Relaxed structures: R-3m NaLuS2(0001) on Cmc21 Ag2GeS3(010)

6 cells of NaLuS2(0001) on 1 of Ag2GeS3(010), with [1-100] along [001]; the film is strained by +1.0% and −3.9% in the plane and +1.2% along its normal. The learned potential PET-MAD placed the film on the substrate, for up to three pairs of terminations. DFT then relaxed up to 6 Å on each side of the interface, with the rest of the substrate held and the rest of the film rigid, and the same atoms of each slab alone.

The interface (28 Ag, 14 Ge, 18 Lu, 18 Na and 78 S atoms), relaxed in r2SCAN+rVV10:
156
Lattice="6.4303 0 0 0 11.7096 0 0 0 57.6" pbc="T T F"
S 1.327 0.003 7.2
S 0.581 4.074 7.469
S 0.574 7.641 7.471
Ge 3.257 0.003 8.066
Ag 2.877 3.694 8.176
Ag 2.874 8.009 8.172
S 4.384 1.795 8.442
S 4.378 9.916 8.439
Ge 0.153 5.856 8.612
Ag 0.551 1.867 8.765
S 4.197 5.855 8.82
Ag 0.548 9.848 8.766
Ag 3.241 1.854 10.71
Ag 3.248 9.854 10.713
S 1.04 5.859 10.763
Ge 3.373 5.855 10.938
S 0.777 1.86 11.245
S 0.781 9.85 11.245
S 3.93 4.009 11.955
S 3.93 7.701 11.955
Ge 0.181 0 12.195
S 4.275 0 12.327
Ag 6.422 4.053 12.278
Ag 6.422 7.657 12.278
S 1.06 0 14.303
Ge 3.397 0 14.436
Ag 3.207 4.053 14.352
Ag 3.207 7.657 14.352
S 0.715 4.009 14.675
S 0.715 7.701 14.675
S 3.93 1.846 15.453
S 3.93 9.864 15.453
Ge 0.181 5.855 15.692
Ag 6.422 1.802 15.775
S 4.275 5.855 15.825
Ag 6.422 9.908 15.775
Ag 3.207 1.802 17.85
S 1.06 5.855 17.8
Ag 3.207 9.908 17.85
Ge 3.397 5.855 17.933
S 0.715 1.846 18.172
S 0.715 9.864 18.172
S 3.93 4.009 18.95
S 3.93 7.701 18.95
Ge 0.181 0 19.19
S 4.275 0 19.322
Ag 6.422 4.053 19.273
Ag 6.422 7.657 19.273
S 1.06 0 21.298
Ag 3.207 4.053 21.347
Ag 3.207 7.657 21.347
Ge 3.397 0 21.431
S 0.715 4.009 21.67
S 0.715 7.701 21.67
S 3.93 1.846 22.448
S 3.93 9.864 22.448
Ge 0.181 5.855 22.687
Ag 6.422 1.802 22.77
S 4.275 5.855 22.82
Ag 6.422 9.908 22.77
Ag 3.207 1.802 24.845
S 1.06 5.855 24.795
Ag 3.207 9.908 24.845
Ge 3.397 5.855 24.928
S 0.713 1.838 25.163
S 0.712 9.867 25.167
S 4.017 4.008 25.899
S 4.013 7.701 25.901
Ge 0.188 11.708 26.232
S 4.28 0 26.263
Ag 0.122 3.965 26.436
Ag 0.115 7.739 26.44
Ag 2.706 3.869 27.987
Ag 2.697 7.821 27.985
S 1.009 0.011 28.297
Ge 3.326 11.705 28.331
S 0.35 3.924 28.978
S 0.347 7.772 28.983
Ge 5.834 5.847 29.205
S 3.752 1.851 29.399
S 3.75 9.844 29.39
S 3.734 5.846 29.502
Na 2.293 3.871 31.063
Na 2.293 7.814 31.064
Na 2.22 11.693 31.121
Ag 5.491 2.044 31.212
Ag 5.471 9.661 31.226
S 1.149 1.928 32.744
S 1.149 9.75 32.746
S 4.372 3.878 32.809
S 1.153 5.84 32.75
S 4.372 7.802 32.809
S 4.367 11.696 32.832
Lu 3.337 1.95 34.297
Lu 0.106 3.915 34.253
Lu 3.324 5.84 34.256
Lu 0.106 7.763 34.253
Lu 3.337 9.729 34.298
Lu 0.099 11.694 34.297
S 5.506 1.944 35.773
S 2.27 3.89 35.771
S 5.495 5.839 35.77
S 2.27 7.789 35.772
S 5.506 9.735 35.773
S 2.27 11.695 35.778
Na 1.231 1.936 37.588
Na 4.446 3.887 37.588
Na 1.231 5.839 37.588
Na 4.446 7.791 37.588
Na 1.231 9.742 37.588
Na 4.446 11.694 37.588
S 3.355 1.936 39.396
S 0.14 3.888 39.396
S 3.355 5.839 39.396
S 0.14 7.791 39.396
S 3.355 9.742 39.396
S 0.14 11.694 39.396
Lu 5.517 1.936 40.898
Lu 2.302 3.887 40.898
Lu 5.517 5.839 40.898
Lu 2.302 7.79 40.898
Lu 5.517 9.742 40.898
Lu 2.302 11.694 40.898
S 1.249 1.935 42.398
S 4.465 3.887 42.398
S 1.249 5.838 42.398
S 4.465 7.79 42.398
S 1.249 9.742 42.398
S 4.465 11.693 42.398
Na 3.374 1.936 44.205
Na 0.159 3.887 44.205
Na 3.374 5.839 44.205
Na 0.159 7.791 44.205
Na 3.374 9.742 44.205
Na 0.159 11.694 44.205
S 5.529 1.935 45.987
S 2.328 3.888 45.999
S 5.529 5.839 45.987
S 2.328 7.791 45.999
S 5.529 9.742 45.987
S 2.328 11.694 45.999
Lu 1.258 1.934 47.503
Lu 4.509 3.884 47.498
Lu 1.258 5.837 47.503
Lu 4.509 7.787 47.498
Lu 1.258 9.74 47.503
Lu 4.509 11.69 47.498
S 3.459 1.935 49.028
S 0.213 3.887 49.001
S 3.459 5.838 49.028
S 0.213 7.791 49.001
S 3.459 9.741 49.028
S 0.213 11.694 49.001
Na 2.395 3.886 50.426
Na 2.395 7.789 50.426
Na 2.395 11.693 50.426

The strained slab of R-3m NaLuS2(0001) alone (18 Lu, 18 Na and 36 S atoms), relaxed in r2SCAN+rVV10:
72
Lattice="6.4303 0 0 0 11.7096 0 0 0 33.6" pbc="T T F"
Na 2.212 3.888 7.264
Na 2.212 7.792 7.264
Na 2.213 11.694 7.264
S 1.146 1.936 8.672
S 4.4 3.888 8.695
S 1.146 5.84 8.672
S 4.4 7.791 8.695
S 1.146 9.743 8.672
S 4.4 11.694 8.696
Lu 3.356 1.936 10.178
Lu 0.1 3.887 10.19
Lu 3.356 5.839 10.178
Lu 0.1 7.79 10.19
Lu 3.356 9.742 10.179
Lu 0.1 11.693 10.19
S 5.513 1.936 11.686
S 2.283 3.888 11.674
S 5.513 5.839 11.686
S 2.282 7.791 11.674
S 5.513 9.743 11.687
S 2.283 11.695 11.675
Na 1.242 1.937 13.489
Na 4.457 3.888 13.489
Na 1.242 5.84 13.489
Na 4.457 7.791 13.489
Na 1.242 9.743 13.489
Na 4.457 11.695 13.489
S 3.367 1.937 15.297
S 0.152 3.888 15.297
S 3.367 5.84 15.297
S 0.152 7.792 15.297
S 3.367 9.743 15.297
S 0.152 11.695 15.297
Lu 5.528 1.936 16.799
Lu 2.313 3.888 16.799
Lu 5.528 5.84 16.799
Lu 2.313 7.791 16.799
Lu 5.528 9.743 16.799
Lu 2.313 11.694 16.799
S 1.261 1.936 18.299
S 4.476 3.888 18.299
S 1.261 5.839 18.299
S 4.476 7.791 18.299
S 1.261 9.742 18.299
S 4.476 11.694 18.299
Na 3.385 1.937 20.107
Na 0.17 3.888 20.107
Na 3.385 5.84 20.107
Na 0.17 7.791 20.107
Na 3.385 9.743 20.107
Na 0.17 11.695 20.107
S 5.541 1.936 21.888
S 2.339 3.889 21.9
S 5.541 5.839 21.888
S 2.339 7.792 21.9
S 5.541 9.743 21.888
S 2.339 11.695 21.9
Lu 1.27 1.935 23.404
Lu 4.52 3.885 23.399
Lu 1.27 5.838 23.404
Lu 4.52 7.788 23.399
Lu 1.27 9.741 23.404
Lu 4.52 11.691 23.399
S 3.471 1.936 24.929
S 0.224 3.888 24.902
S 3.471 5.839 24.929
S 0.224 7.791 24.902
S 3.471 9.742 24.929
S 0.224 11.695 24.902
Na 2.407 3.887 26.327
Na 2.407 7.79 26.327
Na 2.407 11.693 26.327
